Relaxed structures from a DFT study of the reaction B-O-H* + HfCl4 → B-O-HfCl3* + HCl (next cycle's ligand exchange; following O-H* + BCl3 → O-BCl2* + HCl and then O-BCl2* + H2O → O-BCl(OH)* + HCl and then O-BCl(OH)* + H2O → O-B(OH)2* + HCl; the grafted B is bonded to one O of the surface) on α-cristobalite SiO2(101) with 4.9 single silanols per nm²

They can include metastable forms and reference structures, such as a clean host or a free molecule. Learned potentials proposed many of the starting structures, and made any amorphous part.

A slab (BH17O66Si32), relaxed in r2SCAN+rVV10 with the first 40 atoms held:
116
Lattice="12.8567 0 0 -2.0524 12.6918 0 0 0 22.5" pbc="T T F"
H 7.08 2.814 6
H 3.353 5.987 6
H -0.375 9.16 6
H 8.755 12.333 6
H 1.73 0.184 6.474
H 10.859 3.357 6.474
H 7.132 6.53 6.474
H 3.405 9.703 6.474
O 5.86 1.102 7.332
O 2.133 4.275 7.332
O 11.262 7.448 7.332
O 7.535 10.621 7.332
Si 6.589 2.542 7.355
Si 2.862 5.715 7.355
Si -0.866 8.888 7.355
Si 8.264 12.061 7.355
Si 2.254 0.294 7.843
O 9.266 0.518 7.774
Si 11.383 3.467 7.843
O 5.539 3.691 7.774
Si 7.656 6.64 7.843
O 1.812 6.864 7.774
Si 3.929 9.813 7.843
O 10.942 10.037 7.774
O 0 2.816 7.898
O 9.129 5.989 7.898
O 5.402 9.162 7.898
O 1.675 12.335 7.898
Si 5.232 0.017 8.345
O 2.383 1.84 8.29
Si 1.505 3.19 8.345
O 11.512 5.013 8.29
Si 10.634 6.363 8.345
O 7.785 8.186 8.29
Si 6.907 9.536 8.345
O 4.058 11.358 8.29
O 7.806 2.577 8.414
O 4.078 5.75 8.414
O 0.351 8.923 8.414
O 9.48 12.096 8.414
Si 9.111 1.723 8.846
Si 1.647 8.066 8.85
Si 10.773 11.237 8.848
O 10.409 2.681 8.861
Si 5.377 4.892 8.856
O 6.679 5.847 8.863
O 2.953 9.016 8.868
O -0.772 12.183 8.867
O 1.547 3.833 9.82
O 10.687 7.015 9.816
O 6.913 10.154 9.838
O 5.263 0.605 9.856
O 8.959 1.15 10.343
O 1.416 7.505 10.349
O 10.503 10.663 10.332
O 5.19 4.322 10.357
O 0.189 2.072 11.21
O 9.219 5.324 11.174
Si 10.017 6.73 11.248
Si 4.641 0.326 11.32
Si 0.914 3.519 11.264
O 5.505 8.489 11.301
Si 6.297 9.905 11.308
O 1.801 11.594 11.27
O -0.152 4.678 11.624
O 8.997 7.922 11.604
O 3.619 1.52 11.693
O 5.306 11.116 11.695
Si 11.046 10.805 11.846
Si 9.465 1.384 11.863
Si 5.688 4.5 11.891
Si 1.917 7.624 11.879
O -0.342 10.132 11.913
O 3.4 7.021 12.028
O 10.929 0.754 12.113
O 7.174 3.905 12.093
O 9.59 2.951 12.234
Si 8.715 4.302 12.331
O 5.78 6.061 12.306
Si 1.154 10.542 12.312
O -1.635 12.351 12.276
Si 12.488 1.069 12.365
O 2.087 3.558 12.372
O 11.176 6.703 12.376
Si 4.921 7.425 12.378
O 2.019 9.174 12.368
O 7.478 9.901 12.408
O 5.777 0.297 12.472
O 8.392 0.654 12.805
Si 3.388 2.691 12.795
O 4.674 3.674 12.842
Si -0.382 5.817 12.751
O 0.902 6.801 12.83
Si 8.781 9.022 12.775
O 10.057 10.017 12.847
Si 5.143 12.269 12.832
O -0.127 1.774 13.814
O 8.921 5.023 13.782
O 1.161 11.231 13.782
O 4.931 8.083 13.867
H 0.782 1.744 14.15
O 2.99 2.075 14.238
H 9.812 4.958 14.152
O -0.739 5.115 14.176
H 8.688 7.34 14.241
O 8.482 8.281 14.186
H -0.405 4.221 14.318
H 5.787 8.277 14.266
O 5.168 11.699 14.336
H 3.493 1.348 14.644
H 2.877 9.513 14.584
H 4.528 11.031 14.622
B 2.074 11.321 14.783
O 2.945 10.314 15.12
O 2.134 12.504 15.469
H 2.843 12.531 16.118

A slab (BH17O66Si32), relaxed in r2SCAN+rVV10 with the first 40 atoms held:
116
Lattice="12.8567 0 0 -2.0524 12.6918 0 0 0 22.5" pbc="T T F"
H 7.08 2.814 6
H 3.353 5.987 6
H -0.375 9.16 6
H 8.755 12.333 6
H 1.73 0.184 6.474
H 10.859 3.357 6.474
H 7.132 6.53 6.474
H 3.405 9.703 6.474
O 5.86 1.102 7.332
O 2.133 4.275 7.332
O 11.262 7.448 7.332
O 7.535 10.621 7.332
Si 6.589 2.542 7.355
Si 2.862 5.715 7.355
Si -0.866 8.888 7.355
Si 8.264 12.061 7.355
Si 2.254 0.294 7.843
O 9.266 0.518 7.774
Si 11.383 3.467 7.843
O 5.539 3.691 7.774
Si 7.656 6.64 7.843
O 1.812 6.864 7.774
Si 3.929 9.813 7.843
O 10.942 10.037 7.774
O 0 2.816 7.898
O 9.129 5.989 7.898
O 5.402 9.162 7.898
O 1.675 12.335 7.898
Si 5.232 0.017 8.345
O 2.383 1.84 8.29
Si 1.505 3.19 8.345
O 11.512 5.013 8.29
Si 10.634 6.363 8.345
O 7.785 8.186 8.29
Si 6.907 9.536 8.345
O 4.058 11.358 8.29
O 7.806 2.577 8.414
O 4.078 5.75 8.414
O 0.351 8.923 8.414
O 9.48 12.096 8.414
Si 10.775 11.239 8.846
Si 9.108 1.719 8.855
O 10.409 2.676 8.864
Si 5.38 4.894 8.852
O 6.68 5.851 8.862
Si 1.65 8.062 8.851
O 2.949 9.024 8.864
O -0.772 12.187 8.868
O 5.198 0.63 9.842
O 1.529 3.828 9.822
O 10.685 7.018 9.815
O 6.932 10.194 9.819
O 1.472 7.452 10.335
O 10.525 10.664 10.333
O 8.944 1.147 10.359
O 5.217 4.322 10.352
O 9.295 5.3 11.208
O 5.502 8.525 11.227
Si 4.63 0.446 11.342
O 0.226 2.104 11.306
Si 0.923 3.567 11.29
Si 10.042 6.734 11.26
Si 6.3 9.931 11.276
O 1.799 11.721 11.452
O -0.153 4.724 11.635
O 8.994 7.91 11.61
O 3.632 1.648 11.744
O 5.289 11.126 11.671
Si 11.088 10.797 11.839
Si 9.483 1.34 11.878
Si 5.747 4.551 11.868
Si 1.983 7.639 11.86
O -0.296 10.144 11.92
O 10.962 0.727 12.071
O 7.215 3.919 12.085
O 3.465 7.042 12.075
O 5.885 6.122 12.224
O 2.094 9.207 12.228
O 9.592 2.901 12.274
Si 4.997 7.463 12.348
O -1.602 12.339 12.302
O 5.877 0.51 12.37
Si 12.507 1.054 12.404
O 2.109 3.689 12.373
Si 8.759 4.28 12.355
O 11.207 6.766 12.379
O 7.484 9.927 12.379
Si 1.204 10.536 12.379
Si 3.414 2.848 12.829
Si -0.347 5.882 12.754
O 0.95 6.847 12.82
Si 8.782 9.038 12.751
O 10.08 10.009 12.834
Si 5.101 12.298 12.77
O 8.463 0.547 12.851
O 4.712 3.81 12.853
O 8.965 4.99 13.809
O 5.171 8.143 13.819
O -0.174 1.678 13.892
O 1.241 10.958 13.931
H 9.857 4.927 14.178
O -0.717 5.217 14.193
H 6.06 8.099 14.196
O 8.433 8.329 14.173
O 4.737 11.668 14.231
H 0.673 1.532 14.337
O 3.047 2.314 14.301
H 8.756 7.43 14.306
H 4.909 10.731 14.372
H -0.24 4.424 14.459
H 3.628 1.692 14.77
B 1.087 11.994 14.811
H -0.844 11.811 14.946
H 3.015 12.365 14.931
O 4.217 0.016 15.255
O -0.137 12.368 15.284

A slab (BH17O66Si32), relaxed in r2SCAN+rVV10 with the first 40 atoms held:
116
Lattice="12.8567 0 0 -2.0524 12.6918 0 0 0 22.5" pbc="T T F"
H 7.08 2.814 6
H 3.353 5.987 6
H -0.375 9.16 6
H 8.755 12.333 6
H 1.73 0.184 6.474
H 10.859 3.357 6.474
H 7.132 6.53 6.474
H 3.405 9.703 6.474
O 5.86 1.102 7.332
O 2.133 4.275 7.332
O 11.262 7.448 7.332
O 7.535 10.621 7.332
Si 6.589 2.542 7.355
Si 2.862 5.715 7.355
Si -0.866 8.888 7.355
Si 8.264 12.061 7.355
Si 2.254 0.294 7.843
O 9.266 0.518 7.774
Si 11.383 3.467 7.843
O 5.539 3.691 7.774
Si 7.656 6.64 7.843
O 1.812 6.864 7.774
Si 3.929 9.813 7.843
O 10.942 10.037 7.774
O 0 2.816 7.898
O 9.129 5.989 7.898
O 5.402 9.162 7.898
O 1.675 12.335 7.898
Si 5.232 0.017 8.345
O 2.383 1.84 8.29
Si 1.505 3.19 8.345
O 11.512 5.013 8.29
Si 10.634 6.363 8.345
O 7.785 8.186 8.29
Si 6.907 9.536 8.345
O 4.058 11.358 8.29
O 7.806 2.577 8.414
O 4.078 5.75 8.414
O 0.351 8.923 8.414
O 9.48 12.096 8.414
Si 5.382 4.896 8.845
Si 10.771 11.237 8.845
Si 9.105 1.718 8.851
O 10.41 2.672 8.864
O 6.682 5.851 8.864
Si 1.65 8.067 8.861
O 2.954 9.019 8.863
O -0.774 12.185 8.869
O 5.246 0.623 9.846
O 10.683 7.013 9.817
O 6.94 10.182 9.82
O 1.537 3.777 9.852
O 8.899 1.149 10.346
O 5.215 4.322 10.344
O 10.487 10.65 10.318
O 1.465 7.525 10.375
O 9.317 5.25 11.184
O 5.48 8.498 11.198
Si 4.641 0.356 11.319
O 0.139 2.077 11.31
Si 0.91 3.499 11.312
Si 10.036 6.699 11.254
Si 6.279 9.907 11.259
O 1.806 11.629 11.301
O 8.955 7.841 11.613
O 5.27 11.107 11.626
O 3.628 1.565 11.693
O -0.112 4.699 11.664
Si 11.04 10.757 11.829
Si 9.433 1.31 11.866
Si 5.744 4.55 11.855
Si 1.945 7.689 11.917
O -0.335 10.123 11.866
O 10.896 0.653 12.02
O 7.212 3.929 12.086
O 3.428 7.087 12.117
O 5.834 6.111 12.246
O 9.579 2.866 12.283
Si 8.767 4.256 12.346
Si 1.136 10.587 12.346
O -1.66 12.3 12.3
O 5.814 0.378 12.429
Si 12.427 1.002 12.389
O 2.08 3.515 12.438
O 11.199 6.729 12.375
Si 4.972 7.474 12.352
O 2.024 9.238 12.387
O 7.444 9.873 12.378
Si 8.742 8.984 12.742
O 8.397 0.551 12.839
Si 3.458 2.751 12.777
O 4.709 3.765 12.815
Si -0.352 5.861 12.769
O 0.927 6.842 12.847
O 10.031 9.955 12.802
Si 5.094 12.219 12.796
O 8.975 4.983 13.793
O 5.171 8.174 13.81
O 1.072 11.351 13.774
O -0.255 1.631 13.875
H 9.873 4.942 14.15
O -0.733 5.178 14.2
H 6.076 8.197 14.151
O 8.398 8.28 14.169
O 4.957 11.525 14.247
O 3.334 2.146 14.298
H 8.699 7.371 14.286
H 4.763 10.582 14.278
H -0.309 4.342 14.419
H 0.289 1.107 14.487
B 0.021 11.54 14.644
H 4.155 2.158 14.798
H 2.407 0.777 14.854
O -0.747 10.463 14.962
O 1.791 0.082 15.162
H -1.489 10.677 15.533

A slab (BH17O66Si32), relaxed in r2SCAN+rVV10 with the first 40 atoms held:
116
Lattice="12.8567 0 0 -2.0524 12.6918 0 0 0 22.5" pbc="T T F"
H 7.08 2.814 6
H 3.353 5.987 6
H -0.375 9.16 6
H 8.755 12.333 6
H 1.73 0.184 6.474
H 10.859 3.357 6.474
H 7.132 6.53 6.474
H 3.405 9.703 6.474
O 5.86 1.102 7.332
O 2.133 4.275 7.332
O 11.262 7.448 7.332
O 7.535 10.621 7.332
Si 6.589 2.542 7.355
Si 2.862 5.715 7.355
Si -0.866 8.888 7.355
Si 8.264 12.061 7.355
Si 2.254 0.294 7.843
O 9.266 0.518 7.774
Si 11.383 3.467 7.843
O 5.539 3.691 7.774
Si 7.656 6.64 7.843
O 1.812 6.864 7.774
Si 3.929 9.813 7.843
O 10.942 10.037 7.774
O 0 2.816 7.898
O 9.129 5.989 7.898
O 5.402 9.162 7.898
O 1.675 12.335 7.898
Si 5.232 0.017 8.345
O 2.383 1.84 8.29
Si 1.505 3.19 8.345
O 11.512 5.013 8.29
Si 10.634 6.363 8.345
O 7.785 8.186 8.29
Si 6.907 9.536 8.345
O 4.058 11.358 8.29
O 7.806 2.577 8.414
O 4.078 5.75 8.414
O 0.351 8.923 8.414
O 9.48 12.096 8.414
Si 5.382 4.895 8.848
Si 10.773 11.235 8.845
Si 9.107 1.718 8.853
O 10.408 2.674 8.864
O 6.681 5.853 8.862
Si 1.651 8.065 8.853
O 2.951 9.025 8.864
O -0.775 12.186 8.868
O 5.21 0.633 9.842
O 1.533 3.801 9.839
O 10.679 7.016 9.818
O 6.936 10.201 9.814
O 5.224 4.321 10.346
O 10.515 10.63 10.316
O 8.921 1.142 10.351
O 1.482 7.484 10.352
O 9.297 5.299 11.222
O 5.489 8.538 11.21
Si 4.616 0.448 11.33
O 0.147 2.147 11.342
Si 0.912 3.571 11.309
Si 10.034 6.738 11.264
Si 6.29 9.941 11.262
O 1.764 11.734 11.415
O -0.121 4.773 11.629
O 8.98 7.909 11.615
O 5.276 11.137 11.644
O 3.635 1.667 11.719
Si 11.076 10.785 11.822
Si 9.463 1.328 11.868
Si 5.75 4.568 11.859
Si 1.98 7.686 11.881
O -0.31 10.128 11.904
O 10.93 0.689 12.048
O 7.211 3.93 12.098
O 3.459 7.083 12.11
O 5.881 6.139 12.205
O -1.605 12.341 12.213
O 9.586 2.888 12.263
Si 5.001 7.484 12.347
O 2.085 9.252 12.268
O 5.84 0.487 12.391
Si 12.474 1.026 12.389
O 2.085 3.65 12.419
Si 8.762 4.272 12.362
O 11.199 6.779 12.387
O 7.465 9.935 12.374
Si 1.169 10.573 12.373
Si 8.766 9.05 12.746
O 8.43 0.553 12.847
Si 3.428 2.847 12.824
O 4.7 3.842 12.837
Si -0.341 5.916 12.757
O 0.943 6.895 12.838
O 10.062 10.015 12.822
Si 5.082 12.289 12.762
O 8.978 4.96 13.824
O 5.216 8.168 13.812
O -0.169 1.568 13.903
O 1.162 11.067 13.9
H 9.877 4.908 14.177
O -0.704 5.234 14.191
H 6.119 8.133 14.156
O 8.392 8.355 14.17
O 4.743 11.622 14.215
O 3.185 2.28 14.315
H 4.939 10.685 14.331
H 0.474 1.056 14.414
H 8.781 7.495 14.36
H -0.176 4.483 14.479
H 3.864 1.716 14.716
B 1.131 12.046 14.841
H 3.099 12.248 14.962
O -0.079 12.453 15.342
O 2.275 12.632 15.314
H 2.103 0.419 16.032

A slab (BH17O66Si32), relaxed in r2SCAN+rVV10 with the first 40 atoms held:
116
Lattice="12.8567 0 0 -2.0524 12.6918 0 0 0 25" pbc="T T F"
H 7.08 2.814 6
H 3.353 5.987 6
H -0.375 9.16 6
H 8.755 12.333 6
H 1.73 0.184 6.474
H 10.859 3.357 6.474
H 7.132 6.53 6.474
H 3.405 9.703 6.474
O 5.86 1.102 7.332
O 2.133 4.275 7.332
O 11.262 7.448 7.332
O 7.535 10.621 7.332
Si 6.589 2.542 7.355
Si 2.862 5.715 7.355
Si -0.866 8.888 7.355
Si 8.264 12.061 7.355
Si 2.254 0.294 7.843
O 9.266 0.518 7.774
Si 11.383 3.467 7.843
O 5.539 3.691 7.774
Si 7.656 6.64 7.843
O 1.812 6.864 7.774
Si 3.929 9.813 7.843
O 10.942 10.037 7.774
O 0 2.816 7.898
O 9.129 5.989 7.898
O 5.402 9.162 7.898
O 1.675 12.335 7.898
Si 5.232 0.017 8.345
O 2.383 1.84 8.29
Si 1.505 3.19 8.345
O 11.512 5.013 8.29
Si 10.634 6.363 8.345
O 7.785 8.186 8.29
Si 6.907 9.536 8.345
O 4.058 11.358 8.29
O 7.806 2.577 8.414
O 4.078 5.75 8.414
O 0.351 8.923 8.414
O 9.48 12.096 8.414
Si 9.111 1.723 8.846
Si 1.647 8.066 8.85
Si 10.773 11.237 8.848
O 10.409 2.681 8.861
Si 5.377 4.892 8.856
O 6.679 5.847 8.863
O 2.953 9.016 8.868
O -0.772 12.183 8.867
O 1.546 3.833 9.82
O 10.686 7.014 9.817
O 6.914 10.153 9.838
O 5.265 0.606 9.855
O 8.959 1.15 10.343
O 1.414 7.504 10.348
O 10.504 10.661 10.331
O 5.189 4.323 10.358
O 0.189 2.072 11.211
O 9.223 5.321 11.176
Si 4.642 0.324 11.319
Si 0.915 3.519 11.266
Si 10.019 6.728 11.25
O 5.511 8.485 11.301
Si 6.299 9.903 11.308
O 1.803 11.592 11.265
O -0.149 4.678 11.628
O 8.998 7.919 11.608
O 3.62 1.517 11.695
O 5.306 11.112 11.695
Si 11.049 10.804 11.844
Si 9.466 1.381 11.863
Si 5.688 4.498 11.891
Si 1.919 7.624 11.877
O -0.34 10.13 11.911
O 3.402 7.019 12.022
O 10.93 0.752 12.111
O 7.175 3.903 12.089
O 9.59 2.948 12.237
Si 8.716 4.298 12.331
O 5.781 6.058 12.31
Si 1.157 10.541 12.308
O -1.632 12.35 12.273
Si 12.489 1.066 12.364
O 2.09 3.557 12.372
O 11.178 6.703 12.377
Si 4.921 7.423 12.377
O 2.023 9.173 12.366
O 7.481 9.901 12.408
O 5.778 0.293 12.472
O 8.394 0.648 12.804
Si 3.39 2.689 12.796
O 4.677 3.671 12.842
Si -0.379 5.818 12.754
O 0.905 6.803 12.831
Si 8.783 9.022 12.776
O 10.06 10.016 12.846
Si 5.143 12.265 12.832
O -0.127 1.768 13.815
O 8.917 5.019 13.783
O 1.165 11.232 13.778
O 4.925 8.083 13.865
H 0.782 1.737 14.151
O 2.991 2.074 14.239
H 9.806 4.952 14.159
O -0.735 5.12 14.18
H 8.688 7.344 14.246
O 8.486 8.285 14.19
H -0.393 4.231 14.329
H 5.778 8.287 14.265
O 5.169 11.694 14.335
H 3.491 1.346 14.647
H 2.881 9.514 14.583
H 4.522 11.033 14.626
B 2.07 11.318 14.784
O 2.942 10.312 15.124
O 2.118 12.497 15.48
H 2.815 12.52 16.142

A slab (BCl4H17HfO66Si32), relaxed in r2SCAN+rVV10 with the first 40 atoms held:
121
Lattice="12.8567 0 0 -2.0524 12.6918 0 0 0 25" pbc="T T F"
H 7.08 2.814 6
H 3.353 5.987 6
H -0.375 9.16 6
H 8.755 12.333 6
H 1.73 0.184 6.474
H 10.859 3.357 6.474
H 7.132 6.53 6.474
H 3.405 9.703 6.474
O 5.86 1.102 7.332
O 2.133 4.275 7.332
O 11.262 7.448 7.332
O 7.535 10.621 7.332
Si 6.589 2.542 7.355
Si 2.862 5.715 7.355
Si -0.866 8.888 7.355
Si 8.264 12.061 7.355
Si 2.254 0.294 7.843
O 9.266 0.518 7.774
Si 11.383 3.467 7.843
O 5.539 3.691 7.774
Si 7.656 6.64 7.843
O 1.812 6.864 7.774
Si 3.929 9.813 7.843
O 10.942 10.037 7.774
O 0 2.816 7.898
O 9.129 5.989 7.898
O 5.402 9.162 7.898
O 1.675 12.335 7.898
Si 5.232 0.017 8.345
O 2.383 1.84 8.29
Si 1.505 3.19 8.345
O 11.512 5.013 8.29
Si 10.634 6.363 8.345
O 7.785 8.186 8.29
Si 6.907 9.536 8.345
O 4.058 11.358 8.29
O 7.806 2.577 8.414
O 4.078 5.75 8.414
O 0.351 8.923 8.414
O 9.48 12.096 8.414
Si 9.109 1.721 8.848
Si 1.647 8.068 8.847
Si 10.775 11.235 8.849
O 10.409 2.678 8.862
Si 5.379 4.892 8.857
O 6.68 5.848 8.863
O 2.954 9.018 8.867
O -0.775 12.189 8.866
O 5.274 0.608 9.85
O 1.511 3.838 9.82
O 10.679 7.01 9.819
O 6.917 10.168 9.83
O 8.945 1.145 10.342
O 1.416 7.514 10.347
O 10.546 10.641 10.332
O 5.198 4.327 10.362
O 9.239 5.322 11.206
Si 4.646 0.344 11.311
O 0.13 2.128 11.255
Si 0.879 3.563 11.274
Si 10.016 6.739 11.26
O 5.521 8.498 11.285
Si 6.297 9.923 11.299
O 1.768 11.636 11.277
O 3.635 1.567 11.638
O 8.99 7.93 11.607
O -0.146 4.741 11.666
O 5.29 11.123 11.676
Si 9.45 1.364 11.866
Si 5.714 4.518 11.891
Si 1.943 7.654 11.865
Si 11.062 10.802 11.855
O 3.42 7.034 11.999
O -0.32 10.153 11.997
O 10.91 0.711 12.098
O 7.187 3.905 12.091
O 9.595 2.93 12.234
O -1.639 12.36 12.25
O 2.088 3.585 12.348
O 5.805 6.077 12.299
O 2.065 9.208 12.341
Si 1.188 10.571 12.342
Si 12.461 1.062 12.357
Si 8.732 4.287 12.353
O 11.178 6.748 12.386
Si 4.939 7.437 12.364
O 7.48 9.93 12.395
O 5.773 0.309 12.462
Si 3.409 2.742 12.716
O 8.381 0.638 12.813
O 4.672 3.714 12.842
Si -0.369 5.895 12.786
O 0.929 6.863 12.838
Si 8.771 9.038 12.772
O 10.057 10.022 12.844
Si 5.124 12.261 12.833
O -0.043 1.771 13.781
O 8.933 4.99 13.807
O 4.931 8.099 13.848
O 1.287 11.257 13.818
H 2.048 1.81 14.162
O 3.008 2.009 14.161
H 9.794 4.873 14.228
O -0.726 5.266 14.236
O 8.438 8.32 14.185
H 8.742 7.416 14.321
H 5.771 8.213 14.307
O 5.137 11.648 14.316
H 2.935 9.348 14.476
H -0.032 1.256 14.603
H 4.583 10.897 14.564
H -0.099 4.686 14.677
B 2.132 11.132 14.867
O 2.964 10.077 15.108
Cl 5.767 2.181 15.494
O 2.213 12.167 15.786
Cl 1.42 0.597 16.262
Hf 3.61 1.688 16.331
H 2.858 11.968 16.48
Cl 2.83 3.845 16.79
Cl 4.234 0.979 18.473

A slab (BCl4H17HfO66Si32), relaxed in r2SCAN+rVV10 with the first 40 atoms held:
121
Lattice="12.8567 0 0 -2.0524 12.6918 0 0 0 25" pbc="T T F"
H 7.08 2.814 6
H 3.353 5.987 6
H -0.375 9.16 6
H 8.755 12.333 6
H 1.73 0.184 6.474
H 10.859 3.357 6.474
H 7.132 6.53 6.474
H 3.405 9.703 6.474
O 5.86 1.102 7.332
O 2.133 4.275 7.332
O 11.262 7.448 7.332
O 7.535 10.621 7.332
Si 6.589 2.542 7.355
Si 2.862 5.715 7.355
Si -0.866 8.888 7.355
Si 8.264 12.061 7.355
Si 2.254 0.294 7.843
O 9.266 0.518 7.774
Si 11.383 3.467 7.843
O 5.539 3.691 7.774
Si 7.656 6.64 7.843
O 1.812 6.864 7.774
Si 3.929 9.813 7.843
O 10.942 10.037 7.774
O 0 2.816 7.898
O 9.129 5.989 7.898
O 5.402 9.162 7.898
O 1.675 12.335 7.898
Si 5.232 0.017 8.345
O 2.383 1.84 8.29
Si 1.505 3.19 8.345
O 11.512 5.013 8.29
Si 10.634 6.363 8.345
O 7.785 8.186 8.29
Si 6.907 9.536 8.345
O 4.058 11.358 8.29
O 7.806 2.577 8.414
O 4.078 5.75 8.414
O 0.351 8.923 8.414
O 9.48 12.096 8.414
Si 9.107 1.721 8.85
Si 5.375 4.893 8.846
Si 1.651 8.069 8.848
O 10.408 2.678 8.862
O 6.682 5.842 8.866
O 2.955 9.019 8.866
Si 10.776 11.237 8.854
O -0.774 12.189 8.865
O 5.269 0.617 9.847
O 1.541 3.829 9.823
O 10.673 6.955 9.848
O 6.935 10.174 9.825
O 8.92 1.158 10.345
O 5.135 4.317 10.331
O 10.561 10.659 10.347
O 1.443 7.525 10.357
O 0.097 2.118 11.2
O 5.578 8.448 11.245
O 1.772 11.617 11.244
Si 4.648 0.325 11.306
Si 0.881 3.531 11.258
O 9.247 5.313 11.338
Si 10.056 6.711 11.318
Si 6.316 9.892 11.286
O -0.136 4.727 11.625
O 3.631 1.531 11.671
O 9.058 7.929 11.657
O 5.273 11.058 11.667
Si 5.687 4.481 11.841
Si 9.424 1.336 11.873
Si 1.977 7.668 11.873
Si 11.07 10.839 11.873
O 7.142 3.801 11.951
O 3.458 7.06 12.021
O -0.317 10.181 12.036
O 10.897 0.705 12.06
Si 12.438 1.081 12.344
O 9.538 2.89 12.311
O 5.835 6.032 12.265
Si 4.999 7.411 12.349
O -1.631 12.398 12.263
O 5.78 0.263 12.446
O 2.05 3.509 12.374
Si 8.642 4.232 12.377
O 11.232 6.702 12.435
O 2.065 9.217 12.37
O 7.494 9.916 12.386
Si 1.2 10.59 12.351
Si 3.402 2.717 12.736
O 8.384 0.558 12.81
O 4.639 3.727 12.815
Si -0.295 5.848 12.78
O 0.971 6.856 12.84
Si 8.797 9.057 12.79
Si 5.117 12.196 12.823
O 10.063 10.062 12.864
O -0.091 1.704 13.807
O 8.688 4.935 13.844
O 5.064 8.081 13.828
O 1.339 11.32 13.804
H 12.413 2.562 14.069
O 3.136 2.043 14.231
O -0.434 5.034 14.177
H 5.929 8.185 14.243
O 8.446 8.356 14.212
O 5.111 11.562 14.299
H 2.206 1.777 14.382
H 8.815 7.485 14.388
H 2.774 9.32 14.525
H 4.641 10.743 14.496
H 8.291 4.448 14.573
B 2.183 11.178 14.856
H -0.109 5.418 14.994
Cl 6.139 2.169 15.149
O 2.893 10.048 15.146
O 2.386 12.246 15.716
Hf 4.06 1.839 16.307
H 3.028 12.01 16.402
Cl 1.824 1.03 16.633
Cl 3.648 4.087 16.787
Cl 4.988 1.076 18.323

A slab (BCl4H17HfO66Si32), relaxed in r2SCAN+rVV10 with the first 40 atoms held:
121
Lattice="12.8567 0 0 -2.0524 12.6918 0 0 0 25" pbc="T T F"
H 7.08 2.814 6
H 3.353 5.987 6
H -0.375 9.16 6
H 8.755 12.333 6
H 1.73 0.184 6.474
H 10.859 3.357 6.474
H 7.132 6.53 6.474
H 3.405 9.703 6.474
O 5.86 1.102 7.332
O 2.133 4.275 7.332
O 11.262 7.448 7.332
O 7.535 10.621 7.332
Si 6.589 2.542 7.355
Si 2.862 5.715 7.355
Si -0.866 8.888 7.355
Si 8.264 12.061 7.355
Si 2.254 0.294 7.843
O 9.266 0.518 7.774
Si 11.383 3.467 7.843
O 5.539 3.691 7.774
Si 7.656 6.64 7.843
O 1.812 6.864 7.774
Si 3.929 9.813 7.843
O 10.942 10.037 7.774
O 0 2.816 7.898
O 9.129 5.989 7.898
O 5.402 9.162 7.898
O 1.675 12.335 7.898
Si 5.232 0.017 8.345
O 2.383 1.84 8.29
Si 1.505 3.19 8.345
O 11.512 5.013 8.29
Si 10.634 6.363 8.345
O 7.785 8.186 8.29
Si 6.907 9.536 8.345
O 4.058 11.358 8.29
O 7.806 2.577 8.414
O 4.078 5.75 8.414
O 0.351 8.923 8.414
O 9.48 12.096 8.414
Si 9.103 1.72 8.845
O 10.41 2.671 8.864
Si 5.379 4.892 8.858
O 6.68 5.848 8.864
Si 1.647 8.067 8.856
O 2.955 9.017 8.867
Si 10.776 11.24 8.853
O -0.769 12.186 8.866
O 5.296 0.626 9.833
O 1.547 3.808 9.837
O 10.675 7.009 9.819
O 6.921 10.146 9.838
O 8.876 1.145 10.331
O 5.195 4.325 10.363
O 1.419 7.536 10.367
O 10.543 10.706 10.359
O 0.133 2.083 11.214
O 9.242 5.306 11.202
O 1.83 11.597 11.25
Si 4.658 0.332 11.274
Si 0.897 3.508 11.281
Si 10.02 6.725 11.262
O 5.532 8.469 11.319
Si 6.301 9.895 11.306
O 3.589 1.511 11.581
O 8.999 7.917 11.623
O -0.121 4.698 11.653
O 5.289 11.104 11.651
Si 9.419 1.341 11.841
Si 5.699 4.498 11.898
Si 1.924 7.654 11.901
Si 11.052 10.851 11.887
O 10.879 0.67 11.974
O 3.403 7.042 12.03
O -0.321 10.216 11.999
O 7.181 3.905 12.101
O 9.576 2.901 12.23
O 5.76 6.046 12.34
Si 1.201 10.584 12.338
O 5.786 0.356 12.422
Si 12.391 1.086 12.351
O 2.074 3.492 12.403
Si 8.731 4.272 12.35
O 11.19 6.718 12.377
Si 4.922 7.428 12.41
O 2.023 9.204 12.4
O 7.485 9.92 12.403
O -1.668 12.394 12.372
Si 3.414 2.658 12.705
O 8.381 0.597 12.82
O 4.677 3.633 12.823
Si -0.37 5.841 12.776
O 0.909 6.83 12.847
Si 8.781 9.033 12.781
Si 5.101 12.241 12.789
O 10.061 10.027 12.853
O 12.489 1.904 13.741
H 3.032 0.822 13.848
O 8.946 4.971 13.804
O 1.26 11.384 13.771
O 4.924 8.086 13.889
O 3.199 1.748 14.096
H 9.833 4.902 14.184
O -0.745 5.155 14.198
O 8.476 8.322 14.204
O 4.97 11.462 14.196
H 8.702 7.391 14.305
H 5.76 8.351 14.287
H -0.348 4.301 14.404
H 0.038 1.553 14.55
H 3.211 10.009 14.87
B 1.753 11.318 15.047
H 4.774 11.988 14.982
O 2.697 10.505 15.521
Cl 5.798 1.303 15.808
H 0.206 12.255 15.937
Cl 3.474 4.116 16.029
O 1.18 12.237 15.96
Cl 1.092 1.413 16.438
Hf 3.538 1.814 16.384
Cl 3.781 1.678 18.68
